Relaxed structures from a DFT study of an N dangling bond (backed by three Ga) near the interface of SiO2 on the polar faces of Al0.25Ga0.75N

They can include metastable forms and reference structures, such as a clean host or a free molecule. Learned potentials proposed many of the starting structures, and made any amorphous part.

A reaction's end (Al20Ga59H7N75O73Si33, net moment 1 μB), relaxed in r2SCAN:
267
Lattice="11.4786 0 0 -0.4415 11.4701 0 0.8757 -0.6175 24.9292" pbc="T T T"
N 2.286 8.832 0.447
N 8.484 7.169 0.487
N 4.606 11.051 0.584
N 9.396 4.153 0.68
N 6.231 4.888 0.743
N 3.281 5.716 0.731
N 0.149 6.442 0.706
N 5.413 7.926 0.686
N 1.021 3.388 0.848
N 10.745 9.558 0.847
N 1.868 0.405 0.867
N 10.369 1.123 0.926
N 7.786 10.305 0.851
N 4.112 2.691 0.95
N 7.215 1.894 1.061
Ga 10.28 7.707 1.233
Ga 4.082 9.29 1.216
Ga 6.78 0.056 1.32
Ga 3.734 0.841 1.307
Ga 11.145 4.697 1.339
Ga 8.019 5.398 1.251
Ga 1.908 7.029 1.272
Ga 7.212 8.501 1.31
Al 1.042 10.058 1.285
Ga 9.03 2.394 1.4
Ga 2.77 3.971 1.429
Al 5.011 6.17 1.376
Al 9.479 10.848 1.444
Al 0.587 1.649 1.458
Ga 5.874 3.183 1.507
N 8.027 5.447 3.242
N 10.267 7.719 3.214
N 4.098 9.222 3.221
N 1.095 9.98 3.202
N 6.766 0.077 3.296
N 3.718 0.852 3.284
N 0.621 1.642 3.321
N 11.162 4.689 3.285
N 4.999 6.218 3.279
N 1.964 7.012 3.26
N 7.152 8.479 3.26
N 9.44 10.792 3.315
N 8.976 2.405 3.355
N 5.892 3.211 3.426
N 2.797 3.996 3.363
Ga 1.943 0.325 3.878
Ga 10.322 1.119 3.934
Ga 1.022 3.434 3.949
Ga 9.385 4.213 3.927
Al 6.312 4.98 3.926
Al 3.255 5.747 3.909
Ga 0.157 6.481 3.877
Ga 8.508 7.22 3.895
Al 5.416 7.987 3.867
Al 2.376 8.759 3.885
Ga 10.777 9.498 3.866
Ga 7.655 10.27 3.915
Ga 4.565 11.018 3.915
Ga 7.201 1.869 3.954
Ga 4.107 2.65 3.95
N 1.934 0.339 5.824
N 6.321 4.976 5.821
N 3.228 5.757 5.813
N 8.52 7.246 5.849
N 5.41 8.027 5.781
N 2.4 8.739 5.812
N 10.772 9.512 5.814
N 10.315 1.112 5.868
N 7.186 1.838 5.897
N 4.108 2.649 5.889
N 0.989 3.444 5.88
N 9.437 4.215 5.874
N 0.182 6.451 5.852
N 7.619 10.308 5.874
N 4.594 11.008 5.884
Al 1.923 6.983 6.423
Ga 9.427 10.779 6.45
Al 6.761 0.088 6.481
Ga 3.695 0.839 6.48
Ga 0.613 1.622 6.474
Ga 8.975 2.397 6.455
Ga 5.894 3.186 6.487
Ga 2.776 3.96 6.459
Al 11.179 4.697 6.456
Ga 8.076 5.464 6.52
Ga 5.006 6.248 6.506
Ga 10.3 7.743 6.461
Ga 7.171 8.506 6.498
Al 4.137 9.255 6.453
Ga 1.053 10.031 6.457
N 11.182 4.668 8.341
N 1.929 6.961 8.326
N 6.76 0.107 8.38
N 3.672 0.885 8.437
N 0.649 1.577 8.418
N 8.976 2.385 8.376
N 5.865 3.227 8.444
N 2.81 3.919 8.395
N 10.276 7.771 8.409
N 4.177 9.231 8.369
N 1.067 10.094 8.424
N 9.438 10.767 8.387
N 8.035 5.444 8.473
N 5.059 6.246 8.503
N 7.132 8.481 8.465
Al 4.117 2.676 8.944
Ga 0.118 6.464 8.945
Ga 2.38 8.759 8.922
Al 1.957 0.368 9.049
Ga 10.308 1.103 8.974
Ga 7.207 1.909 9.025
Ga 1.031 3.391 9.039
Ga 9.416 4.165 9.022
Ga 3.272 5.685 9.037
Ga 7.657 10.282 9.004
Ga 4.561 11.042 9.029
Al 6.32 4.95 9.137
Ga 8.515 7.241 9.108
Ga 10.778 9.537 9.077
Al 5.421 8.008 9.155
N 4.088 2.727 10.783
N 10.302 1.119 10.879
N 9.435 4.102 10.934
N 0.154 6.489 10.868
N 2.362 8.686 10.86
N 7.694 10.29 10.924
N 1.992 0.388 10.999
N 7.257 1.914 10.977
N 0.995 3.308 10.984
N 3.203 5.72 11.026
N 4.535 11.022 11.021
N 6.319 4.931 11.099
N 8.537 7.243 11.05
N 5.344 8.078 11.149
N 10.828 9.578 11.078
Al 1.875 6.952 11.196
Ga 6.796 0.113 11.527
Ga 3.805 1 11.506
Ga 11.201 4.672 11.521
Ga 9.435 10.831 11.537
Al 0.552 1.539 11.561
Al 9.023 2.368 11.561
Ga 5.823 3.082 11.583
Ga 1.179 10.052 11.578
Ga 2.75 3.889 11.66
Ga 8.165 5.407 11.667
Ga 10.332 7.74 11.745
Ga 7.219 8.539 11.691
Al 3.945 9.335 11.663
Ga 4.978 6.213 11.803
O 5.084 1.979 13.037
O 2.682 9.753 13.112
O 11.718 0.946 13.178
H 2.795 3.772 13.179
O 6.95 -0.066 13.298
O 9.314 2.128 13.253
O 11.406 5.14 13.259
H 10.542 7.858 13.259
O 8.71 5.258 13.38
O 7.527 8.91 13.461
O 5 6.027 13.63
O 9.093 11.031 13.745
Si 10.302 1.076 13.961
Si 7.507 10.405 14.047
Si 10.102 5.238 14.188
Si 5.227 2.278 14.646
O 3.296 7.703 14.611
Si 3.017 9.284 14.683
O 6.408 3.417 14.763
O 4.401 10.059 14.915
Si 4.155 6.361 14.962
O 3.757 2.727 15.151
O 10.174 4 15.221
O 10.118 6.553 15.172
O 3.008 5.238 15.25
O 10.641 1.454 15.494
O 5.634 1.026 15.573
O 6.93 10.473 15.57
O 1.175 3.232 15.672
Si 2.705 3.752 15.823
O 1.901 9.542 15.824
O 7.775 5.591 15.893
Si 5.386 10.924 15.864
Si 11.089 2.949 16.004
Si 7.144 4.076 16.061
O 5.062 6.591 16.329
Si 8.968 6.676 16.283
O 8.651 8.274 16.51
O 8.155 3.009 16.736
O 10.935 9.662 16.651
O 5.94 4.273 17.136
Si 0.981 9.393 17.169
O 2.979 3.783 17.396
Si 9.484 9.398 17.35
O 4.892 10.574 17.355
O 10.651 3.055 17.572
O 8.627 10.752 17.63
Si 5.603 5.769 17.658
O 9.489 6.198 17.742
O 1.081 7.933 17.915
Si 9.094 2.967 18.069
O 1.455 10.534 18.241
O 6.935 6.282 18.483
Si 3.143 4.614 18.75
O 4.399 5.644 18.719
O 9.882 8.91 18.849
Si 5.383 -0.451 18.91
O 8.897 1.596 18.88
Si 8.448 5.79 18.917
Si 8.486 0.045 18.962
O 1.839 5.545 18.98
O 4.499 0.899 19.122
O 8.618 4.177 19.051
O 6.912 -0.06 19.165
Si 1.388 7.068 19.281
Si 1.696 -0.365 19.761
O 3.414 3.442 19.817
O 4.461 9.732 19.794
O 2.102 1.189 19.951
O 2.608 7.825 20.023
Si 3.588 1.859 20.081
Si 9.964 9.841 20.187
O 11.2 10.871 20.177
O 8.91 6.503 20.286
O 11.582 6.885 20.273
O 8.667 10.785 20.272
H 6.882 3.667 20.683
Si 3.278 9.118 20.725
O 2.16 10.286 20.819
H 6.223 3.864 20.968
Si 10.193 7.126 21.06
O 10.059 8.72 21.326
O 4.318 1.883 21.517
O 5.794 -0.262 22.072
O 3.645 8.669 22.25
Si 5.24 1.143 22.597
O 10.103 6.458 22.566
O 1.554 7.304 23.232
O 6.147 8.638 23.162
O 5.341 4.165 23.267
O 11.473 4.277 23.279
O 6.425 1.912 23.394
O 10.207 1.913 23.371
O 8.773 4.096 23.378
O 2.748 4.696 23.35
O 7.396 6.254 23.392
O 1.546 0.873 23.495
O 4.678 6.599 23.536
Ga 6.016 10.379 23.524
O 8.195 -0.551 23.626
O 8.731 8.33 23.563
Si 2.692 8.375 23.55
O 10.333 10.344 23.611
O 4.129 0.618 23.736
Ga 7.021 3.675 23.721
Ga 1.184 5.568 23.679
Si 8.951 6.743 23.674
O 1.982 9.851 23.673
Si 10.203 3.454 23.789
Si 6.147 7.233 23.835
Ga 11.277 0.586 23.873
Si 4.198 5.069 23.859
Si 2.707 -0.069 24.034
Si 8.863 9.854 24.009
H 1.928 2.76 24.752
H 11.566 9.036 24.755
H 5.091 2.119 24.866

A reaction's end (Al20Ga59H7N75O73Si33, net moment 1 μB), relaxed in r2SCAN:
267
Lattice="11.4786 0 0 -0.4415 11.4701 0 0.8757 -0.6175 24.9292" pbc="T T T"
N 2.299 8.833 0.424
N 8.538 7.168 0.589
N 4.602 11.039 0.564
N 0.182 6.449 0.743
N 5.433 7.916 0.685
N 9.466 4.155 0.801
N 6.299 4.952 0.801
N 3.3 5.714 0.794
N 10.75 9.564 0.843
N 7.756 10.312 0.804
N 1.846 0.406 0.852
N 10.34 1.131 0.922
N 7.232 1.905 0.864
N 4.152 2.684 0.918
N 1.054 3.385 0.877
Ga 4.096 9.275 1.216
Ga 6.783 0.078 1.323
Ga 3.728 0.847 1.28
Ga 8.081 5.423 1.349
Ga 1.934 7.032 1.296
Ga 10.306 7.711 1.274
Ga 7.248 8.494 1.295
Al 1.047 10.056 1.288
Ga 11.213 4.708 1.415
Al 5.036 6.18 1.423
Al 9.458 10.846 1.411
Al 0.568 1.652 1.457
Ga 9.013 2.393 1.459
Ga 5.922 3.204 1.456
Ga 2.808 3.953 1.463
N 10.293 7.724 3.249
N 4.113 9.222 3.219
N 1.109 9.982 3.202
N 6.775 0.09 3.28
N 3.727 0.854 3.261
N 0.622 1.641 3.322
N 11.196 4.694 3.345
N 8.058 5.447 3.317
N 5.016 6.223 3.316
N 1.983 7.017 3.284
N 7.167 8.484 3.263
N 9.442 10.792 3.294
N 8.98 2.404 3.388
N 5.917 3.209 3.39
N 2.821 3.988 3.389
Ga 1.954 0.33 3.874
Ga 10.326 1.111 3.943
Ga 4.141 2.647 3.944
Al 6.329 4.971 3.939
Al 3.272 5.748 3.928
Ga 0.18 6.492 3.914
Ga 8.525 7.233 3.92
Al 5.437 7.992 3.881
Al 2.391 8.763 3.895
Ga 10.785 9.509 3.871
Ga 7.66 10.273 3.911
Ga 4.576 11.023 3.905
Ga 7.205 1.874 3.967
Ga 1.046 3.423 3.974
Ga 9.412 4.207 3.967
N 1.948 0.343 5.822
N 6.333 4.97 5.835
N 3.24 5.756 5.83
N 5.424 8.031 5.792
N 2.413 8.743 5.822
N 10.783 9.519 5.82
N 10.329 1.109 5.877
N 7.197 1.839 5.906
N 4.128 2.646 5.887
N 1.007 3.439 5.902
N 9.456 4.212 5.907
N 0.197 6.455 5.882
N 8.534 7.252 5.873
N 7.63 10.314 5.874
N 4.606 11.01 5.877
Al 1.939 6.985 6.439
Al 6.771 0.089 6.485
Ga 3.708 0.841 6.481
Ga 0.626 1.619 6.486
Ga 8.988 2.394 6.467
Ga 5.907 3.185 6.5
Ga 2.795 3.956 6.467
Al 11.197 4.697 6.476
Ga 8.089 5.465 6.531
Ga 5.021 6.248 6.513
Ga 10.314 7.749 6.476
Ga 7.184 8.512 6.507
Al 4.151 9.26 6.457
Ga 1.065 10.036 6.462
Ga 9.437 10.78 6.458
N 1.942 6.961 8.34
N 6.769 0.108 8.384
N 3.682 0.886 8.439
N 0.661 1.576 8.43
N 8.987 2.383 8.388
N 2.823 3.918 8.403
N 11.197 4.668 8.36
N 10.29 7.774 8.423
N 4.19 9.235 8.372
N 1.077 10.097 8.428
N 9.449 10.768 8.396
N 5.875 3.227 8.455
N 8.046 5.444 8.485
N 5.072 6.248 8.51
N 7.144 8.483 8.473
Ga 2.392 8.762 8.922
Ga 10.32 1.102 8.985
Ga 7.218 1.909 9.032
Al 4.128 2.675 8.951
Ga 9.427 4.165 9.032
Ga 3.287 5.684 9.043
Ga 0.13 6.465 8.957
Ga 7.669 10.284 9.008
Ga 4.57 11.045 9.032
Al 1.968 0.369 9.058
Ga 1.044 3.391 9.05
Al 6.331 4.951 9.145
Ga 8.527 7.241 9.114
Ga 10.791 9.539 9.086
Al 5.433 8.01 9.157
N 4.096 2.726 10.788
N 10.312 1.12 10.891
N 9.443 4.103 10.945
N 0.165 6.49 10.883
N 2.373 8.687 10.854
N 7.705 10.291 10.925
N 2.001 0.389 11.009
N 7.264 1.916 10.983
N 1.004 3.31 10.997
N 3.215 5.721 11.032
N 4.542 11.024 11.023
N 6.324 4.932 11.108
N 8.549 7.242 11.055
N 10.84 9.578 11.087
Al 1.888 6.955 11.191
N 5.353 8.079 11.15
Ga 6.804 0.113 11.523
Ga 3.812 1.001 11.516
Ga 11.208 4.674 11.535
Ga 9.446 10.831 11.542
Al 0.562 1.541 11.573
Al 9.03 2.368 11.568
Ga 5.829 3.081 11.586
Ga 1.191 10.049 11.587
Ga 2.76 3.891 11.665
Ga 8.17 5.407 11.672
Ga 7.23 8.537 11.685
Al 3.954 9.335 11.654
Ga 4.985 6.216 11.811
Ga 10.342 7.741 11.756
O 5.077 1.97 13.04
O 2.659 9.746 13.097
O 11.727 0.964 13.194
H 2.814 3.78 13.183
O 6.96 -0.066 13.293
O 9.314 2.13 13.261
O 11.388 5.141 13.277
H 10.545 7.857 13.27
O 8.69 5.258 13.392
O 7.548 8.908 13.451
O 4.998 6.054 13.641
O 9.105 11.033 13.741
Si 10.306 1.082 13.967
Si 7.522 10.403 14.03
Si 10.081 5.239 14.201
Si 5.204 2.268 14.649
O 3.27 7.702 14.633
Si 2.993 9.284 14.667
O 6.37 3.419 14.778
O 4.386 10.058 14.868
Si 4.141 6.364 14.971
O 3.728 2.704 15.151
O 10.149 4 15.234
O 3 5.229 15.233
O 10.09 6.55 15.192
O 10.626 1.454 15.507
O 6.931 10.46 15.546
O 5.622 1.013 15.568
O 1.149 3.238 15.681
Si 2.685 3.748 15.811
O 1.859 9.564 15.785
Si 5.385 10.904 15.818
O 7.74 5.592 15.904
Si 11.064 2.952 16.017
Si 7.11 4.078 16.073
O 5.034 6.586 16.35
Si 8.933 6.67 16.298
O 8.599 8.265 16.513
O 10.879 9.653 16.622
O 8.128 3.014 16.741
Si 0.931 9.37 17.119
O 5.916 4.274 17.159
Si 9.431 9.399 17.335
O 4.911 10.508 17.302
O 2.971 3.79 17.38
O 10.619 3.061 17.585
O 8.566 10.752 17.614
Si 5.58 5.77 17.682
O 9.451 6.199 17.762
O 1.05 7.895 17.823
Si 9.06 2.977 18.077
O 1.398 10.479 18.221
O 6.908 6.282 18.517
Si 3.111 4.613 18.74
O 4.372 5.635 18.741
O 9.828 8.924 18.837
Si 4.893 10.998 18.836
Si 8.424 0.054 18.938
O 8.853 1.598 18.874
O 4.41 0.867 18.958
O 1.802 5.538 18.964
Si 8.425 5.791 18.95
O 8.574 4.174 19.072
O 6.843 -0.028 19.162
Si 1.363 7.077 19.217
Si 1.643 -0.404 19.73
O 4.415 9.725 19.734
O 2.024 1.163 19.849
O 3.367 3.412 19.787
Si 3.512 1.814 19.942
O 2.586 7.842 19.936
O 11.559 6.971 20.207
Si 9.898 9.852 20.174
O 11.153 10.858 20.172
O 8.915 6.481 20.325
O 8.606 10.805 20.254
Si 3.253 9.105 20.693
O 2.137 10.283 20.797
Si 10.204 7.16 21.062
O 9.968 8.745 21.323
O 4.255 1.721 21.368
O 5.062 10.889 22.082
O 3.598 8.57 22.203
Si 5.044 0.895 22.458
O 10.281 6.518 22.554
H 7.225 1.167 22.692
O 6.426 1.574 23.059
O 6.148 8.515 23.1
O 1.52 7.311 23.259
O 11.725 4.115 23.372
O 2.791 4.688 23.37
O 7.414 6.134 23.402
O 1.419 0.855 23.502
O 10.05 2.046 23.469
O 5.281 3.826 23.545
O 4.801 6.41 23.501
Si 2.666 8.379 23.533
Ga 5.938 10.226 23.529
O 7.691 10.749 23.452
O 8.759 8.14 23.644
O 1.985 9.865 23.626
O 10.25 10.364 23.58
O 4.005 0.699 23.705
Ga 7.145 4.032 23.674
O 9.189 4.667 23.666
Ga 1.249 5.573 23.716
Si 9.084 6.466 23.705
Si 6.194 7.151 23.844
Ga 11.133 0.627 23.878
Si 10.356 3.561 23.942
Si 4.234 4.95 23.934
Si 8.823 9.716 23.941
Si 2.61 -0.056 24.029
H 11.572 9.002 24.749
H 8.135 1.319 24.772
H 5.052 2.206 24.837
H 1.937 2.803 24.781

A reaction's end (Al20Ga59H7N75O73Si33, net moment 1 μB), relaxed in r2SCAN:
267
Lattice="11.4786 0 0 -0.4415 11.4701 0 0.8757 -0.6175 24.9292" pbc="T T T"
N 8.496 7.158 0.492
N 2.299 8.82 0.452
N 4.617 11.04 0.589
N 9.408 4.142 0.685
N 6.243 4.877 0.748
N 3.293 5.705 0.736
N 0.161 6.431 0.711
N 5.425 7.915 0.691
N 1.88 0.394 0.872
N 10.381 1.112 0.931
N 1.033 3.377 0.853
N 10.758 9.547 0.852
N 7.798 10.294 0.856
N 4.124 2.68 0.955
N 7.228 1.883 1.066
Ga 10.293 7.696 1.238
Ga 4.094 9.279 1.221
Ga 6.792 0.045 1.325
Ga 3.746 0.83 1.312
Ga 11.158 4.686 1.345
Ga 8.032 5.387 1.256
Ga 1.92 7.018 1.277
Ga 7.224 8.49 1.315
Al 1.054 10.047 1.289
Ga 9.042 2.383 1.405
Ga 2.782 3.96 1.434
Al 5.023 6.159 1.381
Al 9.491 10.837 1.448
Al 0.599 1.638 1.462
Ga 5.886 3.172 1.512
N 8.039 5.436 3.247
N 10.279 7.708 3.219
N 4.11 9.211 3.226
N 1.107 9.969 3.207
N 6.778 0.066 3.301
N 3.73 0.841 3.288
N 0.633 1.631 3.326
N 11.175 4.678 3.29
N 5.011 6.207 3.284
N 1.976 7.001 3.265
N 7.165 8.468 3.264
N 9.452 10.781 3.319
N 8.988 2.394 3.36
N 5.904 3.2 3.431
N 2.809 3.985 3.368
Ga 1.955 0.314 3.883
Ga 10.334 1.108 3.939
Ga 9.397 4.202 3.932
Al 6.324 4.969 3.93
Al 3.267 5.736 3.914
Ga 0.169 6.47 3.881
Ga 8.521 7.209 3.9
Al 5.429 7.976 3.872
Al 2.388 8.748 3.889
Ga 10.789 9.487 3.871
Ga 7.668 10.259 3.919
Ga 4.577 11.007 3.919
Ga 7.213 1.858 3.959
Ga 4.119 2.639 3.955
Ga 1.034 3.423 3.954
N 1.946 0.329 5.829
N 6.334 4.965 5.826
N 3.24 5.746 5.818
N 5.422 8.016 5.786
N 2.413 8.728 5.817
N 10.784 9.501 5.819
N 10.328 1.101 5.873
N 7.199 1.827 5.902
N 4.12 2.638 5.894
N 1.002 3.433 5.885
N 9.45 4.204 5.879
N 0.194 6.44 5.857
N 8.532 7.235 5.854
N 7.631 10.297 5.879
N 4.606 10.997 5.889
Al 1.935 6.972 6.428
Al 6.774 0.077 6.486
Ga 3.708 0.828 6.485
Ga 0.626 1.611 6.479
Ga 8.987 2.386 6.46
Ga 5.907 3.175 6.492
Ga 2.788 3.949 6.463
Al 11.191 4.686 6.461
Ga 8.088 5.453 6.525
Ga 5.018 6.237 6.511
Ga 10.312 7.732 6.466
Ga 7.184 8.495 6.503
Al 4.149 9.244 6.458
Ga 1.065 10.02 6.462
Ga 9.439 10.768 6.454
N 11.195 4.657 8.346
N 1.941 6.95 8.33
N 6.772 0.096 8.385
N 3.684 0.874 8.441
N 0.662 1.566 8.423
N 8.988 2.374 8.38
N 5.877 3.216 8.448
N 2.822 3.908 8.4
N 10.289 7.76 8.414
N 4.189 9.22 8.374
N 1.079 10.083 8.429
N 9.45 10.756 8.392
N 8.047 5.433 8.478
N 5.071 6.235 8.508
N 7.144 8.47 8.47
Al 4.129 2.665 8.949
Ga 0.13 6.453 8.95
Ga 2.392 8.748 8.927
Ga 10.32 1.092 8.979
Ga 7.219 1.898 9.03
Ga 1.043 3.38 9.044
Ga 9.428 4.154 9.027
Ga 3.285 5.674 9.041
Ga 7.67 10.271 9.009
Ga 4.573 11.031 9.034
Al 1.969 0.358 9.054
Al 6.332 4.939 9.141
Ga 8.527 7.23 9.113
Ga 10.79 9.526 9.082
Al 5.434 7.997 9.16
N 4.1 2.716 10.787
N 10.314 1.108 10.884
N 9.447 4.091 10.938
N 0.166 6.478 10.873
N 2.373 8.675 10.865
N 7.706 10.279 10.928
N 2.004 0.377 11.004
N 7.269 1.903 10.982
N 1.007 3.297 10.99
N 3.215 5.71 11.03
N 4.546 11.011 11.025
N 6.331 4.92 11.104
N 8.549 7.232 11.055
N 10.84 9.567 11.082
Al 1.887 6.941 11.2
N 5.356 8.068 11.154
Ga 6.808 0.102 11.532
Ga 3.817 0.989 11.511
Ga 11.213 4.661 11.526
Ga 9.447 10.82 11.543
Al 0.564 1.528 11.566
Al 9.035 2.357 11.565
Ga 5.835 3.071 11.588
Ga 1.19 10.041 11.581
Ga 2.762 3.879 11.665
Ga 8.177 5.396 11.671
Ga 7.231 8.528 11.696
Al 3.957 9.325 11.669
Ga 4.99 6.203 11.808
Ga 10.344 7.729 11.75
O 5.096 1.968 13.042
O 2.696 9.741 13.118
O 11.73 0.936 13.182
H 2.812 3.766 13.184
O 6.961 -0.078 13.302
O 9.326 2.118 13.258
O 11.418 5.129 13.264
H 10.554 7.846 13.263
O 8.721 5.247 13.385
O 7.54 8.899 13.466
O 5.01 6.018 13.634
O 9.105 11.021 13.748
Si 10.314 1.065 13.965
Si 7.519 10.394 14.051
Si 10.113 5.227 14.193
O 3.304 7.69 14.62
Si 5.238 2.266 14.651
Si 3.029 9.272 14.69
O 6.418 3.406 14.769
O 4.414 10.045 14.923
Si 4.166 6.349 14.968
O 3.767 2.714 15.156
O 10.186 3.989 15.226
O 10.129 6.542 15.177
O 3.019 5.225 15.257
O 10.651 1.443 15.498
O 5.645 1.014 15.576
O 6.943 10.463 15.575
O 1.186 3.22 15.677
Si 2.716 3.739 15.829
O 1.911 9.533 15.829
O 7.786 5.58 15.898
Si 5.399 10.912 15.869
Si 11.1 2.938 16.009
Si 7.155 4.064 16.066
O 5.073 6.579 16.334
Si 8.978 6.665 16.288
O 8.662 8.263 16.516
O 8.167 2.996 16.74
O 10.945 9.652 16.657
O 5.952 4.261 17.142
Si 0.991 9.383 17.174
O 2.991 3.77 17.401
Si 9.494 9.386 17.356
O 4.908 10.564 17.361
O 10.662 3.043 17.577
O 8.636 10.74 17.637
Si 5.615 5.758 17.663
O 9.5 6.187 17.747
O 1.091 7.922 17.919
Si 9.105 2.955 18.073
O 1.466 10.524 18.246
O 6.946 6.271 18.488
O 4.41 5.631 18.724
Si 3.153 4.603 18.754
Si 5.394 -0.461 18.916
O 8.908 1.584 18.885
Si 8.459 5.778 18.922
O 9.893 8.899 18.855
Si 8.496 0.034 18.969
O 1.85 5.534 18.983
O 4.508 0.887 19.126
O 8.629 4.166 19.055
O 6.922 -0.07 19.176
Si 1.399 7.057 19.285
Si 1.707 -0.376 19.767
O 3.424 3.431 19.823
O 4.472 9.721 19.799
O 2.112 1.178 19.957
O 2.619 7.814 20.026
Si 3.598 1.848 20.086
Si 9.975 9.83 20.192
O 11.211 10.86 20.183
O 8.921 6.491 20.291
O 11.593 6.873 20.278
O 8.678 10.774 20.278
H 6.891 3.665 20.685
Si 3.288 9.107 20.729
O 2.172 10.274 20.824
H 6.227 3.861 20.963
Si 10.205 7.114 21.065
O 10.07 8.708 21.331
O 4.33 1.871 21.522
O 5.806 -0.273 22.077
O 3.656 8.657 22.254
Si 5.252 1.132 22.602
O 10.114 6.446 22.571
O 1.565 7.293 23.238
O 6.159 8.627 23.167
O 5.353 4.152 23.273
O 11.485 4.266 23.284
O 6.438 1.9 23.398
O 10.219 1.901 23.376
O 8.785 4.084 23.383
O 2.76 4.685 23.355
O 7.407 6.243 23.397
O 1.558 0.862 23.5
O 4.69 6.588 23.541
Ga 6.028 10.368 23.53
O 8.207 -0.562 23.631
O 8.743 8.319 23.568
Si 2.704 8.364 23.555
O 10.345 10.333 23.616
O 4.141 0.608 23.741
Ga 7.033 3.663 23.726
Ga 1.196 5.557 23.684
Si 8.963 6.732 23.679
O 1.994 9.84 23.678
Si 10.216 3.443 23.794
Si 6.159 7.222 23.84
Ga 11.289 0.574 23.878
Si 4.21 5.058 23.864
Si 2.719 -0.08 24.039
Si 8.875 9.843 24.014
H 1.939 2.749 24.757
H 11.578 9.024 24.76
H 5.103 2.108 24.871
